Relaxed crystal structures

K6Pt2(HSO3)(HSeO3)(SO3)2Cl4 (P1), relaxed in r2SCAN:
{"group": "P1", "cell": {"a": 9.33, "b": 9.193, "c": 7.065, "alpha": 90.28, "beta": 89.32, "gamma": 111.39}, "sites": [["K", "1a", 0.121, 0.124, 0.003], ["K", "1a", 0.8746, 0.8687, 0.5076], ["K", "1a", 0.1352, 0.58, 0.1845], ["K", "1a", 0.58, 0.135, 0.1858], ["K", "1a", 0.4268, 0.8613, 0.6941], ["K", "1a", 0.8672, 0.4215, 0.6887], ["Pt", "1a", 0.2401, 0.2504, 0.5301], ["Pt", "1a", 0.754, 0.7467, 0.042], ["H", "1a", 0.5169, 0.4911, 0.7674], ["H", "1a", 0.4986, 0.5111, 0.2598], ["S", "1a", 0.2372, 0.464, 0.6871], ["Se", "1a", 0.4577, 0.2413, 0.684], ["S", "1a", 0.5434, 0.7508, 0.1912], ["S", "1a", 0.7604, 0.5349, 0.1972], ["Cl", "1a", 0.0084, 0.228, 0.3843], ["Cl", "1a", 0.227, 0.0086, 0.377], ["Cl", "1a", 0.7723, 0.9859, 0.8842], ["Cl", "1a", 0.9901, 0.7685, 0.8866], ["O", "1a", 0.3938, 0.5625, 0.7516], ["O", "1a", 0.5825, 0.4242, 0.7617], ["O", "1a", 0.1345, 0.4017, 0.8531], ["O", "1a", 0.4, 0.1357, 0.878], ["O", "1a", 0.177, 0.5596, 0.569], ["O", "1a", 0.5772, 0.1766, 0.5717], ["O", "1a", 0.4319, 0.5812, 0.2401], ["O", "1a", 0.6032, 0.435, 0.269], ["O", "1a", 0.5913, 0.8364, 0.3705], ["O", "1a", 0.8639, 0.5959, 0.3603], ["O", "1a", 0.4478, 0.8145, 0.0817], ["O", "1a", 0.8191, 0.437, 0.0777]]}

K6HgPt(HSO3)2(SO3)2Cl4 (P1), relaxed in r2SCAN:
{"group": "P1", "cell": {"a": 9.461, "b": 9.269, "c": 7.124, "alpha": 91.01, "beta": 85.72, "gamma": 112.91}, "sites": [["K", "1a", 0.1243, 0.1243, 0], ["K", "1a", 0.8704, 0.869, 0.497], ["K", "1a", 0.1352, 0.5712, 0.183], ["K", "1a", 0.6111, 0.1361, 0.2062], ["K", "1a", 0.4446, 0.8659, 0.7165], ["K", "1a", 0.8771, 0.4236, 0.6821], ["Hg", "1a", 0.2461, 0.2583, 0.4908], ["Pt", "1a", 0.7617, 0.7455, 0.0403], ["H", "1a", 0.529, 0.4719, 0.7817], ["H", "1a", 0.5058, 0.5003, 0.2568], ["S", "1a", 0.2502, 0.4781, 0.6774], ["S", "1a", 0.4818, 0.2309, 0.7222], ["S", "1a", 0.5455, 0.7386, 0.1958], ["S", "1a", 0.7682, 0.5374, 0.1952], ["Cl", "1a", -0.0422, 0.2124, 0.347], ["Cl", "1a", 0.2379, 0.0138, 0.3556], ["Cl", "1a", 0.7813, 0.9806, 0.8809], ["Cl", "1a", 1.0004, 0.7751, 0.8728], ["O", "1a", 0.4077, 0.5625, 0.7348], ["O", "1a", 0.59, 0.4067, 0.7906], ["O", "1a", 0.1424, 0.4005, 0.8406], ["O", "1a", 0.4201, 0.1379, 0.9], ["O", "1a", 0.1967, 0.5815, 0.5758], ["O", "1a", 0.5968, 0.1796, 0.6208], ["O", "1a", 0.4345, 0.5632, 0.2363], ["O", "1a", 0.61, 0.4326, 0.2763], ["O", "1a", 0.5842, 0.8174, 0.3769], ["O", "1a", 0.8688, 0.6013, 0.3522], ["O", "1a", 0.4532, 0.8012, 0.093], ["O", "1a", 0.8295, 0.4432, 0.0725]]}

K6Pt2Au(HSO3)(SO3)3Cl4 (P1), relaxed in r2SCAN:
{"group": "P1", "cell": {"a": 9.171, "b": 9.451, "c": 6.977, "alpha": 89.18, "beta": 90.23, "gamma": 110.18}, "sites": [["Au", "1a", 0.3888, 0.4159, 0.0901], ["K", "1a", 0.1139, 0.0905, 0.9779], ["K", "1a", 0.8655, 0.8763, 0.4861], ["K", "1a", 0.1296, 0.5957, 0.2011], ["K", "1a", 0.5833, 0.1517, 0.1528], ["K", "1a", 0.4322, 0.8501, 0.6586], ["K", "1a", 0.8666, 0.4201, 0.6858], ["Pt", "1a", 0.2485, 0.2456, 0.5193], ["Pt", "1a", 0.7352, 0.7487, 0.0366], ["H", "1a", 0.5233, 0.4589, 0.7191], ["S", "1a", 0.2675, 0.4532, 0.6858], ["S", "1a", 0.4564, 0.2191, 0.6602], ["S", "1a", 0.5356, 0.7873, 0.1927], ["S", "1a", 0.7361, 0.5416, 0.1958], ["Cl", "1a", 0.0136, 0.2405, 0.3678], ["Cl", "1a", 0.2176, 0.0094, 0.3684], ["Cl", "1a", 0.7679, 0.9835, 0.8665], ["Cl", "1a", 0.9714, 0.7531, 0.8691], ["O", "1a", 0.4309, 0.5557, 0.702], ["O", "1a", 0.5709, 0.3745, 0.7335], ["O", "1a", 0.2108, 0.3989, 0.8929], ["O", "1a", 0.4025, 0.1218, 0.8304], ["O", "1a", 0.1692, 0.5349, 0.613], ["O", "1a", 0.5532, 0.1641, 0.5384], ["O", "1a", 0.4341, 0.6613, 0.3102], ["O", "1a", 0.5758, 0.439, 0.2666], ["O", "1a", 0.617, 0.9139, 0.3227], ["O", "1a", 0.8323, 0.5898, 0.3704], ["O", "1a", 0.4404, 0.834, 0.0503], ["O", "1a", 0.8006, 0.4493, 0.0769]]}
